Relaxed surfaces of ZnS (F-43m)

Miller indices refer to the conventional cell with roughly a = 5.4 Å. A slab's termination, or an adsorbate's site, needn't be the most stable one. Unless it was free, the lattice is the bulk crystal's, which may come from another functional.

A (110) slab (8 S and 8 Zn atoms), relaxed in r2SCAN:
16
Lattice="3.8106 0 0 0 5.3891 0 0 0 27.2773" pbc="T T F"
S 1.905 1.368 6.843
Zn 0 0.307 7.403
Zn 1.905 2.629 8.782
S 0 3.979 8.898
S 1.905 1.305 10.754
Zn 0 5.338 10.815
Zn 1.905 2.639 12.663
S 0 3.988 12.704
S 1.905 1.294 14.574
Zn 0 5.334 14.614
Zn 1.905 2.644 16.462
S 0 4 16.524
S 1.905 1.285 18.379
Zn 0 5.324 18.495
Zn 1.905 3.002 19.874
S 0 4.062 20.434
